Relaxed crystal structures

Ti3In (Fm-3m), relaxed in r2SCAN:
{"group": "Fm-3m", "cell": {"a": 6.637}, "sites": [["Ti", "4a", 0, 0, 0], ["In", "4b", 0.5, 0.5, 0.5], ["Ti", "8c", 0.25, 0.25, 0.25]]}

CaRh2In (Fm-3m), relaxed in r2SCAN:
{"group": "Fm-3m", "cell": {"a": 6.558}, "sites": [["Ca", "4a", 0, 0, 0], ["In", "4b", 0.5, 0.5, 0.5], ["Rh", "8c", 0.25, 0.25, 0.25]]}

Rh2TaIn (Fm-3m), relaxed in r2SCAN:
{"group": "Fm-3m", "cell": {"a": 6.369}, "sites": [["Ta", "4a", 0, 0, 0], ["In", "4b", 0.5, 0.5, 0.5], ["Rh", "8c", 0.25, 0.25, 0.25]]}
